Relaxed point defects in In7As5Te3 (P3m1)

Each is one defect in a periodic cell, named by the atoms that it adds and removes. Nearby atoms may have rearranged, and its site needn't be the most stable one. Unless it was free, the lattice is the bulk crystal's, which may come from another functional.

One interstitial Te atom (As20In28Te13, charge -1, atomic moments summing to 0.6 μB), loosely relaxed in r2SCAN+rVV10:
61
Lattice="-4.3112 7.4673 -7.1162 4.3112 -7.4673 -7.1162 -12.9337 -7.4673 0" pbc="T T T"
In -10.696 -6.165 -14.028
As -4.346 -2.511 -11.997
As -6.444 -6.223 -11.513
As -8.614 -2.468 -11.514
As -0.005 -2.431 -11.451
As -2.107 1.213 -11.454
As -10.822 -6.246 -11.408
In -4.315 -4.826 -10.795
In -6.337 -1.328 -10.795
In -8.623 -4.977 -10.692
In -2.383 -1.372 -10.685
In -10.595 -8.818 -10.625
In -12.934 -4.767 -10.618
Te -0.212 -0.126 -8.397
As 0.007 -4.974 -8.052
As -4.3 2.498 -8.052
Te -1.846 -8.808 -7.972
As -8.689 -5.01 -8.027
Te -8.554 2.809 -7.968
Te -8.583 -12.236 -7.931
Te -6.593 -8.915 -7.936
Te -4.401 -4.766 -7.927
Te -2.93 -1.674 -7.881
Te -6.337 -1.423 -7.928
Te -14.898 -1.3 -7.928
Te -11.031 -1.249 -7.937
Te -10.043 -9.069 -7.845
Te -12.888 -4.158 -7.84
In -10.855 -6.26 -7.148
In -2.124 -6.168 -7.059
In 0.084 -2.538 -7.062
In -6.401 1.251 -7.061
In -2.159 1.335 -7.058
In -4.205 -9.994 -7.038
In -6.605 -6.263 -7.043
In 2.107 -6.177 -6.974
In -8.736 -2.576 -7.044
In -10.763 1.358 -7.037
In -4.297 4.915 -6.972
As -8.605 -9.963 -4.808
As -12.926 -2.466 -4.813
As -4.301 -2.487 -4.803
As -10.804 -6.238 -4.479
As -6.466 -6.233 -4.406
As -2.163 -6.24 -4.419
As -8.633 -2.481 -4.406
As 0.015 -2.451 -4.428
As -6.484 1.243 -4.421
As -2.115 1.239 -4.423
In -10.635 -8.754 -3.69
In -6.578 -8.773 -3.676
In -4.308 -4.857 -3.704
In -12.897 -4.83 -3.695
In -10.886 -1.306 -3.673
In -6.358 -1.307 -3.708
In -2.256 -1.303 -3.678
In -8.649 -4.992 -3.588
In 0.024 -4.966 -3.623
In -4.291 2.504 -3.622
As -8.61 -4.967 -0.899
Te -2.337 -1.349 -0.811

One interstitial Te atom (As20In28Te13, charge -3, atomic moments summing to 0.6 μB), loosely relaxed in r2SCAN+rVV10:
61
Lattice="-4.3112 7.4673 -7.1162 4.3112 -7.4673 -7.1162 -12.9337 -7.4673 0" pbc="T T T"
In -10.69 -6.17 -14.002
As -4.312 -2.488 -11.966
As -6.43 -6.215 -11.502
As 0.006 -2.451 -11.49
As -8.607 -2.448 -11.512
As -2.111 1.232 -11.483
As -10.8 -6.237 -11.395
In -4.296 -4.816 -10.797
In -6.327 -1.313 -10.802
In -8.615 -4.962 -10.694
In -2.325 -1.351 -10.635
In -12.919 -4.777 -10.483
In -10.629 -8.8 -10.424
Te -12.919 -7.479 -8.746
As 0.004 -4.896 -8.081
As -4.24 2.449 -8.088
Te -1.85 -8.788 -7.973
As -8.681 -5.018 -8.025
Te -8.541 2.806 -7.976
Te -8.576 -12.289 -7.938
Te -6.626 -8.959 -7.923
Te -4.419 -4.791 -7.924
Te -2.929 -1.712 -7.872
Te -6.358 -1.429 -7.929
Te -14.939 -1.289 -7.929
Te -11.064 -1.261 -7.898
Te -12.871 -4.103 -7.688
Te -9.992 -9.117 -7.609
In -10.861 -6.278 -7.168
In 0.009 -2.376 -7.176
In -2.048 1.182 -7.18
In -2.09 -6.127 -7.084
In -6.356 1.26 -7.09
In -4.204 -9.995 -7.044
In -6.601 -6.303 -7.044
In 2.065 -6.163 -7.001
In -8.75 -2.575 -7.043
In -10.746 1.356 -7.035
In -4.323 4.86 -7.002
As -4.307 -2.484 -4.806
As -8.624 -9.997 -4.736
As -13.006 -2.431 -4.734
As -10.837 -6.235 -4.477
As -0.013 -2.44 -4.492
As -2.127 1.228 -4.486
As -6.487 -6.247 -4.397
As -2.175 -6.227 -4.44
As -8.654 -2.494 -4.397
As -6.486 1.227 -4.443
In -10.685 -8.755 -3.677
In -4.329 -4.854 -3.716
In -12.944 -4.837 -3.685
In -10.914 -1.309 -3.672
In -6.37 -1.32 -3.715
In -2.251 -1.284 -3.683
In -6.594 -8.794 -3.648
In -8.678 -5.01 -3.579
In 0.015 -4.949 -3.648
In -4.289 2.49 -3.643
As -8.601 -4.975 -0.896
Te -2.352 -1.351 -0.839

One interstitial As atom (As21In28Te12, charge +1), loosely relaxed in r2SCAN+rVV10:
61
Lattice="-4.3112 7.4673 -7.1162 4.3112 -7.4673 -7.1162 -12.9337 -7.4673 0" pbc="T T T"
In -10.775 -6.212 -14.123
As -4.244 -2.48 -11.937
As -10.804 -6.301 -11.464
As -6.441 -6.179 -11.542
As -8.467 -2.458 -11.501
As 0.049 -2.436 -11.477
As -2.217 1.239 -11.507
In -10.582 -8.797 -10.762
In -6.222 -1.291 -10.756
In -2.235 -1.304 -10.767
In -12.991 -4.964 -10.748
In -8.637 -4.98 -10.721
In -4.309 -4.801 -10.749
In -4.369 2.477 -10.632
Te -6.601 -8.8 -8.066
As -8.668 -4.988 -8.043
As -0.07 -4.99 -8.04
Te -14.835 -1.364 -8.04
Te -11.008 -1.371 -7.957
As -4.351 2.502 -7.971
Te -8.702 -12.17 -7.88
Te -1.892 -8.856 -7.916
Te -4.351 -4.672 -7.897
Te -13.031 -4.627 -7.943
Te -6.204 -1.366 -7.905
Te -2.416 -1.355 -7.923
Te -8.648 2.794 -7.925
Te -10.639 -8.803 -7.759
In -8.601 -2.55 -7.066
In -10.853 1.301 -7.053
In -4.296 -10.003 -7.016
In -6.562 -6.197 -7.038
In -2.176 -6.213 -7.029
In 2.016 -6.199 -7.019
In -10.821 -6.054 -6.972
In -0.119 -2.611 -6.959
In -6.478 1.277 -7.01
In -2.244 1.279 -6.992
In -4.272 4.952 -7.014
As -8.94 -8.632 -5.44
As -7.64 -10.56 -5.152
As -12.936 -2.422 -4.878
As -4.325 -2.455 -4.818
As -6.479 -6.169 -4.399
As -2.207 -6.233 -4.387
As -8.594 -2.454 -4.439
As -0.125 -2.494 -4.353
As -6.523 1.241 -4.379
As -2.168 1.254 -4.359
As -10.952 -6.007 -4.34
In -10.849 -1.264 -3.786
In -10.954 -8.565 -3.718
In -4.318 -4.797 -3.662
In -6.355 -8.689 -3.649
In -8.673 -4.934 -3.559
In -13.068 -4.683 -3.628
In -6.343 -1.296 -3.647
In -2.351 -1.28 -3.601
In -4.353 2.507 -3.605
As -8.675 -4.968 -0.891
Te -2.386 -1.394 -0.758

One interstitial As atom (As21In28Te12, charge +3), loosely relaxed in r2SCAN+rVV10:
61
Lattice="-4.3112 7.4673 -7.1162 4.3112 -7.4673 -7.1162 -12.9337 -7.4673 0" pbc="T T T"
As -4.302 -2.492 -11.984
As -10.697 -6.242 -11.576
As -2.237 1.186 -11.601
As -6.432 -6.197 -11.514
As -8.565 -2.459 -11.47
As 0.003 -2.457 -11.531
In -10.587 -8.827 -11.055
In -12.957 -5.177 -10.858
In -4.265 -4.812 -10.793
In -6.268 -1.287 -10.77
In -2.285 -1.34 -10.809
In -8.579 -4.954 -10.665
In -4.336 2.478 -10.668
As -0.019 -5.017 -8.095
Te -13.028 -4.57 -8.081
Te -10.709 -8.724 -8.016
Te -6.542 -8.716 -7.993
As -8.632 -4.934 -8.015
Te -2.318 -1.337 -7.96
As -4.333 2.486 -8.02
Te -8.677 -12.083 -7.893
Te -1.942 -8.842 -7.931
Te -4.24 -4.583 -7.948
Te -6.19 -1.371 -7.922
Te -14.892 -1.328 -7.938
Te -11.021 -1.348 -7.919
Te -8.632 2.809 -7.915
In -6.463 -13.603 -7.095
In 2.075 -6.23 -7.112
In -10.846 -5.991 -7.08
In -4.356 4.924 -7.058
In -2.13 -6.197 -7.037
In -6.434 -5.999 -7.034
In -0.077 -2.677 -6.972
In -8.599 -2.481 -7.037
In -10.826 1.315 -7.04
In -6.458 1.27 -7.044
In -2.211 1.305 -7.042
In -4.228 -10.101 -6.948
As -8.632 -8.421 -6.311
As -12.891 -2.627 -4.929
As -4.327 -2.488 -4.864
As -8.602 -9.964 -4.455
As -10.8 -6.188 -4.448
As -2.182 -6.23 -4.405
As -6.421 -6.147 -4.407
As -0.038 -2.491 -4.38
As -8.6 -2.422 -4.392
As -6.484 1.235 -4.417
As -2.123 1.23 -4.416
In -10.928 -1.299 -3.896
In -6.303 -1.287 -3.668
In -2.319 -1.307 -3.702
In -4.306 2.49 -3.654
In -10.827 -8.681 -3.622
In -6.396 -8.635 -3.595
In -12.954 -4.875 -3.61
In -8.621 -4.929 -3.622
In -4.258 -4.783 -3.64
As -8.64 -4.982 -0.954
Te -2.426 -1.403 -0.855

One interstitial As atom (As21In28Te12, charge -1), loosely relaxed in r2SCAN+rVV10:
61
Lattice="-4.3112 7.4673 -7.1162 4.3112 -7.4673 -7.1162 -12.9337 -7.4673 0" pbc="T T T"
In -10.698 -6.151 -14.076
As -4.527 -2.624 -12.13
As -6.458 -6.232 -11.518
As -8.652 -2.455 -11.531
As -0.045 -2.423 -11.482
As -2.099 1.19 -11.522
As -10.799 -6.229 -11.45
In -2.502 -1.412 -11.01
In -4.326 -4.847 -10.776
In -6.371 -1.335 -10.801
In -10.67 -8.78 -10.676
In -8.616 -4.955 -10.691
In -0.003 -4.925 -10.678
In -12.932 -4.831 -10.684
In -4.242 2.427 -10.641
Te -3.097 -1.527 -8.311
As -0.671 -0.5 -8.287
Te -1.842 -8.793 -7.991
As -8.633 -4.979 -8.021
As 0.01 -4.861 -8.002
As -4.142 2.409 -7.97
Te -8.503 2.783 -7.993
Te -8.584 -12.141 -7.895
Te -10.163 -8.85 -7.867
Te -6.601 -8.885 -7.943
Te -4.357 -4.78 -7.915
Te -12.766 -4.347 -7.88
Te -6.389 -1.41 -7.937
Te -14.838 -1.323 -7.884
Te -11.025 -1.248 -7.934
In -4.208 -9.977 -7.053
In -10.786 -6.202 -7.099
In -6.556 -6.246 -7.037
In -2.067 -6.154 -7.035
In 2.104 -6.139 -7.03
In -8.741 -2.565 -7.018
In -6.324 1.258 -7.048
In -10.735 1.367 -7.042
In -4.255 4.863 -6.999
In 0.227 -2.451 -6.889
In -1.93 1.307 -6.923
As -8.639 -9.968 -4.783
As -12.97 -2.479 -4.786
As -4.266 -2.468 -4.846
As -10.806 -6.231 -4.429
As -6.457 -6.223 -4.401
As -2.136 -6.242 -4.399
As -8.633 -2.457 -4.391
As -6.476 1.257 -4.411
As 0.038 -2.505 -4.282
As -2.126 1.253 -4.306
In -6.606 -8.768 -3.678
In -4.284 -4.839 -3.729
In -10.915 -1.307 -3.685
In -6.325 -1.297 -3.727
In -10.633 -8.751 -3.62
In -8.638 -4.972 -3.592
In -12.901 -4.82 -3.631
In -2.249 -1.317 -3.64
As -8.587 -4.955 -0.906
Te -2.312 -1.35 -0.782

One interstitial As atom (As21In28Te12, charge -3), loosely relaxed in r2SCAN+rVV10:
61
Lattice="-4.3112 7.4673 -7.1162 4.3112 -7.4673 -7.1162 -12.9337 -7.4673 0" pbc="T T T"
In -10.676 -6.164 -14.003
As -4.256 -2.456 -11.949
As -6.429 -6.214 -11.523
As -8.599 -2.462 -11.522
As 0.009 -2.444 -11.469
As -2.11 1.232 -11.473
As -10.815 -6.242 -11.392
In -4.295 -4.8 -10.809
In -6.307 -1.323 -10.808
In -8.613 -4.973 -10.676
In -10.618 -8.813 -10.581
In -12.942 -4.787 -10.57
In -2.271 -1.307 -10.571
As -0.065 -0.025 -8.468
As 0.02 -4.876 -8.054
As -4.207 2.459 -8.054
Te -8.555 -12.323 -7.965
Te -1.843 -8.78 -7.981
As -8.753 -5.052 -8.014
Te -14.952 -1.249 -7.962
Te -8.525 2.794 -7.98
Te -10.017 -9.167 -7.874
Te -6.653 -8.972 -7.935
Te -4.444 -4.807 -7.932
Te -12.945 -4.09 -7.864
Te -2.966 -1.707 -7.874
Te -6.385 -1.446 -7.933
Te -11.103 -1.277 -7.935
In -10.982 -6.347 -7.269
In 0 -2.307 -7.224
In -2.004 1.151 -7.206
In -4.214 -9.972 -7.061
In -6.646 -6.309 -7.058
In -2.092 -6.117 -7.088
In -8.789 -2.597 -7.059
In -6.339 1.248 -7.092
In -10.742 1.335 -7.062
In 2.086 -6.161 -6.992
In -4.294 4.888 -6.988
As -8.624 -9.985 -4.805
As -12.955 -2.471 -4.813
As -4.298 -2.482 -4.799
As -10.813 -6.245 -4.569
As 0.007 -2.449 -4.535
As -2.118 1.234 -4.522
As -6.481 -6.245 -4.411
As -2.152 -6.23 -4.439
As -8.65 -2.491 -4.41
As -6.472 1.247 -4.442
In -6.596 -8.798 -3.684
In -10.672 -8.747 -3.727
In -12.905 -4.863 -3.733
In -4.312 -4.861 -3.726
In -10.915 -1.309 -3.684
In -6.367 -1.308 -3.726
In -2.219 -1.282 -3.711
In -8.684 -5.014 -3.601
In 0.028 -4.929 -3.622
In -4.261 2.487 -3.618
As -8.596 -4.965 -0.905
Te -2.334 -1.347 -0.836

One interstitial As atom (As21In28Te12, charge +2, atomic moments summing to 0.5 μB), loosely relaxed in r2SCAN+rVV10:
61
Lattice="-4.3112 7.4673 -7.1162 4.3112 -7.4673 -7.1162 -12.9337 -7.4673 0" pbc="T T T"
As -4.308 -2.487 -11.987
As -10.698 -6.242 -11.593
As -0.049 -2.477 -11.593
As -2.214 1.192 -11.627
As -6.431 -6.199 -11.475
As -8.559 -2.471 -11.482
In -10.678 -8.825 -11.008
In -12.94 -5.17 -10.85
In -4.262 -4.808 -10.798
In -6.278 -1.286 -10.784
In -2.295 -1.331 -10.816
In -8.59 -4.959 -10.641
In -10.644 -1.146 -10.633
Te -10.717 -8.792 -8.134
As -0.034 -4.994 -8.099
Te -12.975 -4.612 -8.062
As -4.341 2.483 -8.07
As -8.637 -4.96 -7.988
Te -4.247 -4.599 -7.953
Te -2.412 -1.316 -7.972
Te -8.645 -12.064 -7.921
Te -1.953 -8.854 -7.927
Te -6.596 -8.746 -7.949
Te -14.93 -1.353 -7.928
Te -6.23 -1.396 -7.932
Te -8.621 2.813 -7.9
Te -11.016 -1.328 -7.85
In -6.465 -13.616 -7.1
In 2.093 -6.184 -7.142
In -10.824 -6.145 -7.118
In -0.082 -2.586 -7.093
In -6.449 1.253 -7.066
In -2.211 1.327 -7.069
In -4.415 4.914 -7.098
In -4.269 -10.088 -6.971
In -2.129 -6.202 -7.046
In -6.432 -6.034 -7.016
In -8.62 -2.514 -6.994
In -10.819 1.333 -6.992
As -8.509 -8.38 -6.071
As -12.938 -2.572 -4.932
As -4.314 -2.463 -4.869
As -10.783 -6.209 -4.464
As -0.022 -2.484 -4.468
As -2.183 -6.222 -4.414
As -6.372 -6.134 -4.382
As -8.609 -2.436 -4.358
As -6.486 1.228 -4.436
As -2.117 1.26 -4.44
As -8.524 -9.957 -4.272
In -10.953 -1.315 -3.857
In -12.928 -4.843 -3.658
In -6.305 -1.29 -3.665
In -2.28 -1.283 -3.746
In -4.314 2.49 -3.655
In -10.821 -8.702 -3.615
In -8.602 -4.956 -3.616
In -0.011 -4.974 -3.61
In -4.243 -4.747 -3.63
As -8.632 -4.995 -0.944
Te -2.448 -1.355 -0.906

One interstitial As atom (As21In28Te12, charge -2, atomic moments summing to 0.6 μB), loosely relaxed in r2SCAN+rVV10:
61
Lattice="-4.3112 7.4673 -7.1162 4.3112 -7.4673 -7.1162 -12.9337 -7.4673 0" pbc="T T T"
In -10.692 -6.166 -14.049
As -4.281 -2.474 -11.983
As -6.438 -6.211 -11.525
As -8.6 -2.47 -11.524
As 0.001 -2.446 -11.479
As -2.116 1.225 -11.483
As -10.812 -6.243 -11.43
In -4.301 -4.805 -10.816
In -6.312 -1.327 -10.816
In -8.619 -4.977 -10.671
In -10.628 -8.807 -10.636
In -12.94 -4.805 -10.628
In -2.302 -1.327 -10.639
As -0.257 -0.145 -8.395
Te -8.576 -12.243 -7.954
Te -6.599 -8.925 -7.953
Te -1.838 -8.792 -7.974
As -8.768 -5.059 -8.012
As 0.002 -4.899 -8.046
Te -14.9 -1.296 -7.953
Te -11.037 -1.252 -7.951
As -4.237 2.453 -8.046
Te -8.533 2.803 -7.974
Te -10.051 -9.082 -7.895
Te -4.417 -4.771 -7.943
Te -12.899 -4.161 -7.889
Te -2.91 -1.676 -7.895
Te -6.344 -1.437 -7.944
In -11.019 -6.359 -7.24
In -4.202 -9.991 -7.055
In -6.633 -6.263 -7.07
In -2.11 -6.137 -7.074
In -8.744 -2.605 -7.072
In 0.052 -2.39 -7.128
In -6.365 1.243 -7.075
In -2.047 1.235 -7.119
In -10.757 1.358 -7.055
In 2.088 -6.155 -7.001
In -4.286 4.884 -6.997
As -8.608 -9.982 -4.816
As -12.943 -2.464 -4.821
As -4.295 -2.483 -4.802
As -10.815 -6.247 -4.545
As 0.015 -2.459 -4.47
As -2.121 1.243 -4.462
As -6.47 -6.237 -4.426
As -2.16 -6.236 -4.43
As -8.636 -2.484 -4.426
As -6.478 1.242 -4.431
In -10.645 -8.753 -3.72
In -6.581 -8.785 -3.698
In -4.312 -4.857 -3.716
In -12.897 -4.843 -3.722
In -10.896 -1.304 -3.698
In -6.36 -1.311 -3.716
In -2.231 -1.29 -3.695
In -8.669 -5.004 -3.626
In 0.023 -4.955 -3.613
In -4.282 2.496 -3.61
As -8.606 -4.966 -0.928
Te -2.322 -1.342 -0.828

One interstitial In atom (As20In29Te12, charge +3), relaxed in r2SCAN+rVV10:
61
Lattice="-4.3112 7.4673 -7.1162 4.3112 -7.4673 -7.1162 -12.9337 -7.4673 0" pbc="T T T"
In -10.771 -6.213 -14.153
As -4.282 -2.476 -12.03
As -6.46 -6.254 -11.527
As -10.805 -6.241 -11.523
As -8.645 -2.473 -11.528
As 0.047 -2.449 -11.539
As -2.096 1.264 -11.536
In -4.337 -4.823 -10.964
In -6.343 -1.35 -10.969
In -2.236 -1.292 -10.968
In -10.609 -8.766 -10.787
In -8.63 -4.986 -10.757
In -12.893 -4.806 -10.786
In 0.024 -4.927 -10.695
In -4.255 2.483 -10.695
Te -4.341 -5.054 -8.051
As -8.684 -5.011 -8.074
Te -6.554 -1.223 -8.056
Te -2.098 -1.207 -8.051
As 0.028 -4.991 -8.039
As -4.311 2.522 -8.039
Te -8.619 -12.127 -7.917
Te -10.494 -8.862 -7.935
Te -6.745 -8.892 -7.939
Te -1.934 -8.893 -7.935
Te -12.924 -4.643 -7.935
Te -14.819 -1.39 -7.921
Te -11.077 -1.387 -7.935
Te -8.671 2.788 -7.936
In 2.154 -6.197 -7.052
In -4.293 4.967 -7.055
In -4.358 -10.029 -7.037
In -6.708 -6.288 -6.968
In -1.984 -6.265 -6.994
In -10.793 -6.225 -7.041
In -8.802 -2.66 -6.972
In 0.146 -2.623 -6.961
In -10.862 1.249 -7.036
In -6.424 1.423 -6.993
In -2.198 1.444 -6.96
In -4.322 -2.487 -6.89
As -8.613 -9.958 -4.863
As -12.93 -2.484 -4.863
As -6.502 -6.266 -4.37
As -10.808 -6.241 -4.41
As -2.122 -6.234 -4.388
As -8.675 -2.503 -4.374
As 0.073 -2.478 -4.362
As -6.458 1.276 -4.388
As -2.107 1.302 -4.361
As -4.293 -2.48 -4.325
In -6.606 -8.819 -3.659
In -10.938 -1.316 -3.663
In -10.578 -8.761 -3.648
In -4.322 -5.042 -3.626
In -12.874 -4.782 -3.643
In -6.527 -1.226 -3.626
In -2.07 -1.195 -3.608
In -8.66 -5.002 -3.537
As -8.652 -4.993 -0.891
Te -2.411 -1.388 -0.808

One interstitial In atom (As20In29Te12, charge +2, atomic moments summing to 0.6 μB), loosely relaxed in r2SCAN+rVV10:
61
Lattice="-4.3112 7.4673 -7.1162 4.3112 -7.4673 -7.1162 -12.9337 -7.4673 0" pbc="T T T"
In -10.751 -6.212 -14.148
As -4.279 -2.473 -11.957
As -10.807 -6.241 -11.518
As -6.465 -6.243 -11.528
As -8.651 -2.472 -11.533
As 0.033 -2.462 -11.53
As -2.117 1.261 -11.541
In -6.364 -1.327 -10.953
In -4.33 -4.84 -10.93
In -2.225 -1.282 -10.913
In -10.628 -8.773 -10.786
In -12.91 -4.818 -10.798
In -8.633 -4.979 -10.746
In -4.268 2.489 -10.688
Te -4.357 -5.103 -8.066
As -8.669 -5.001 -8.062
Te -6.663 -1.196 -8.103
Te -1.985 -1.17 -8.057
Te -6.739 -8.938 -7.955
As 0.017 -4.969 -8.036
As -4.307 2.505 -8.033
Te -8.621 -12.167 -7.921
Te -10.43 -8.855 -7.943
Te -1.922 -8.886 -7.908
Te -12.902 -4.632 -7.949
Te -14.823 -1.388 -7.923
Te -11.111 -1.364 -7.937
Te -8.652 2.773 -7.907
In -10.781 -6.224 -7.056
In 2.124 -6.196 -7.055
In -4.344 -10.019 -7.043
In -6.69 -6.32 -6.994
In -2.007 -6.245 -6.997
In -8.821 -2.636 -6.979
In 0.192 -2.594 -6.971
In -10.857 1.262 -7.039
In -6.415 1.383 -6.984
In -2.175 1.437 -6.979
In -4.281 4.947 -7.045
In -4.326 -2.447 -6.945
As -8.617 -9.953 -4.844
As -12.935 -2.487 -4.847
As -6.495 -6.261 -4.386
As -10.81 -6.242 -4.418
As -2.135 -6.218 -4.392
As -8.669 -2.497 -4.379
As 0.059 -2.475 -4.369
As -6.459 1.257 -4.378
As -2.113 1.289 -4.374
As -4.315 -2.496 -4.327
In -6.602 -8.805 -3.657
In -10.93 -1.308 -3.672
In -10.599 -8.764 -3.646
In -8.656 -5.002 -3.552
In -4.328 -5.025 -3.605
In -12.886 -4.796 -3.649
In -6.51 -1.242 -3.602
In -2.112 -1.217 -3.629
In -4.29 2.524 -3.573
As -8.648 -4.988 -0.905
Te -2.371 -1.38 -0.812

Te in place of one In atom (As20In27Te13, charge +3), loosely relaxed in r2SCAN+rVV10:
60
Lattice="-4.3112 7.4673 -7.1162 4.3112 -7.4673 -7.1162 -12.9337 -7.4673 0" pbc="T T T"
In -10.621 -6.366 -14.048
As -4.424 -2.465 -11.996
As -6.469 -6.109 -11.615
As -8.719 -2.41 -11.6
As -2.152 1.242 -11.518
As -10.888 -6.06 -11.448
As -0.157 -2.487 -11.397
In -4.313 -4.774 -10.786
In -6.42 -1.265 -10.809
In -2.435 -1.303 -10.798
In -8.627 -4.893 -10.733
In -13.065 -4.754 -10.71
In -11.023 -8.564 -10.616
In -0.087 -5.006 -10.641
Te -6.705 -8.888 -8.095
As -8.544 -5.002 -8.081
Te -8.475 -12.373 -8.048
Te -1.908 -8.845 -7.953
As 0.02 -5.054 -7.994
Te -6.159 -1.339 -7.967
As -4.272 2.507 -8.023
Te -8.577 2.877 -7.963
Te -10.397 -9.049 -7.913
Te -12.861 -4.893 -7.864
Te -4.313 -4.667 -7.932
Te -2.395 -1.481 -7.935
Te -10.861 -1.367 -7.94
In -10.588 -6.361 -7.196
In -4.318 -10.032 -7.126
In -6.456 -6.262 -7.122
In -8.495 -2.582 -7.071
In 0.034 -2.576 -7.146
Te -14.278 -1.735 -7.098
In -2.249 1.157 -7.076
In -10.727 1.321 -7.13
In -6.435 1.306 -7.065
In -2.149 -6.208 -7.036
In 2.161 -6.22 -7.043
In -4.1 4.859 -6.86
As -4.312 -2.454 -4.847
As -8.834 -9.798 -4.739
As -13.229 -2.288 -4.628
As -10.794 -6.2 -4.539
As -6.445 -6.2 -4.472
As -0.046 -2.439 -4.476
As -2.192 -6.177 -4.408
As -8.653 -2.506 -4.45
As -6.55 1.24 -4.429
As -2.266 1.205 -4.44
In -10.829 -1.153 -3.853
In -13.071 -4.925 -3.812
In -6.614 -8.685 -3.658
In -4.316 -4.79 -3.685
In -6.366 -1.296 -3.682
In -8.583 -4.989 -3.559
In 0.01 -4.977 -3.57
In -2.327 -1.298 -3.585
Te -10.833 -8.646 -3.436
As -8.617 -5.048 -0.916
Te -2.142 -1.428 -0.76

Te in place of one In atom (As20In27Te13, charge +1), relaxed in r2SCAN+rVV10:
60
Lattice="-4.3112 7.4673 -7.1162 4.3112 -7.4673 -7.1162 -12.9337 -7.4673 0" pbc="T T T"
In -10.743 -6.23 -14.101
As -4.331 -2.486 -11.95
As -10.801 -6.164 -11.469
As -6.438 -6.238 -11.523
As -8.632 -2.454 -11.538
As -0.04 -2.48 -11.457
As -2.131 1.216 -11.506
In -10.675 -8.758 -10.852
In -12.966 -4.812 -10.786
In -4.3 -4.831 -10.796
In -6.347 -1.306 -10.779
In -2.313 -1.329 -10.766
In -8.586 -4.952 -10.711
In -4.292 2.46 -10.685
Te -10.527 -8.879 -7.985
As -8.6 -4.973 -8.042
As -0.01 -5.027 -8.037
Te -11.009 -1.394 -7.96
As -4.325 2.502 -8.019
Te -8.619 -12.181 -7.876
Te -6.716 -8.863 -7.889
Te -1.914 -8.857 -7.932
Te -12.954 -4.684 -7.933
Te -4.317 -4.699 -7.934
Te -6.229 -1.391 -7.922
Te -2.422 -1.384 -7.912
Te -8.641 2.777 -7.914
Te -14.704 -1.479 -7.452
In -10.74 -6.216 -7.192
In -0.006 -2.558 -7.177
In -4.305 -10.028 -7.056
In -6.446 1.261 -7.051
In -6.506 -6.202 -7.037
In -2.14 -6.213 -7.036
In 2.097 -6.218 -7.021
In -8.626 -2.547 -7.029
In -10.835 1.258 -7.044
In -2.22 1.271 -7.038
In -4.298 4.919 -6.967
As -8.7 -9.884 -4.885
As -12.893 -2.5 -4.795
As -4.273 -2.5 -4.829
As -10.794 -6.149 -4.536
As -0.039 -2.505 -4.524
As -6.423 -6.212 -4.404
As -2.173 -6.226 -4.399
As -8.611 -2.456 -4.393
As -6.494 1.218 -4.416
As -2.135 1.242 -4.4
In -6.576 -8.742 -3.688
In -6.31 -1.321 -3.678
In -2.273 -1.286 -3.651
Te -10.735 -8.7 -3.573
In -8.578 -4.962 -3.577
In -12.962 -4.828 -3.616
In -4.286 -4.822 -3.645
In -10.878 -1.303 -3.636
In -4.326 2.468 -3.591
As -8.649 -5.006 -0.912
Te -2.358 -1.396 -0.812

Te in place of one In atom (As20In27Te13, charge +2, atomic moments summing to 0.6 μB), relaxed in r2SCAN+rVV10:
60
Lattice="-4.3112 7.4673 -7.1162 4.3112 -7.4673 -7.1162 -12.9337 -7.4673 0" pbc="T T T"
In -10.681 -6.309 -14.097
As -4.373 -2.468 -11.967
As -6.454 -6.175 -11.559
As -8.676 -2.435 -11.563
As -10.839 -6.136 -11.472
As -2.144 1.226 -11.515
As -0.078 -2.479 -11.44
In -13.007 -4.802 -10.758
In -4.314 -4.794 -10.784
In -6.385 -1.282 -10.79
In -2.356 -1.32 -10.783
In -10.808 -8.688 -10.724
In -8.615 -4.93 -10.723
In -4.3 2.467 -10.681
As -8.575 -4.986 -8.06
Te -6.706 -8.874 -7.984
As 0.002 -5.039 -8.024
As -4.302 2.5 -8.017
Te -8.548 -12.275 -7.949
Te -10.451 -8.964 -7.926
Te -1.908 -8.847 -7.934
Te -12.903 -4.778 -7.907
Te -4.32 -4.673 -7.927
Te -10.938 -1.38 -7.941
Te -6.198 -1.358 -7.938
Te -2.406 -1.425 -7.924
Te -8.614 2.836 -7.935
Te -14.496 -1.607 -7.36
In -10.671 -6.285 -7.196
In 0.015 -2.566 -7.171
In -4.308 -10.028 -7.085
In -6.484 -6.229 -7.077
In -2.225 1.224 -7.057
In -10.78 1.29 -7.079
In -6.449 1.29 -7.053
In -2.147 -6.203 -7.036
In 2.122 -6.221 -7.034
In -8.562 -2.563 -7.046
In -4.199 4.897 -6.936
As -8.777 -9.842 -4.798
As -4.302 -2.471 -4.834
As -13.04 -2.414 -4.713
As -10.796 -6.17 -4.537
As -0.046 -2.484 -4.506
As -6.435 -6.213 -4.435
As -2.19 -6.198 -4.403
As -8.633 -2.484 -4.416
As -6.53 1.236 -4.418
As -2.198 1.225 -4.421
In -6.595 -8.719 -3.663
In -13.019 -4.878 -3.701
In -4.31 -4.802 -3.663
In -6.344 -1.3 -3.671
In -10.855 -1.228 -3.734
In -8.577 -4.978 -3.564
In -2.301 -1.291 -3.626
In -4.363 2.469 -3.569
Te -10.799 -8.671 -3.507
As -8.63 -5.023 -0.91
Te -2.258 -1.413 -0.792
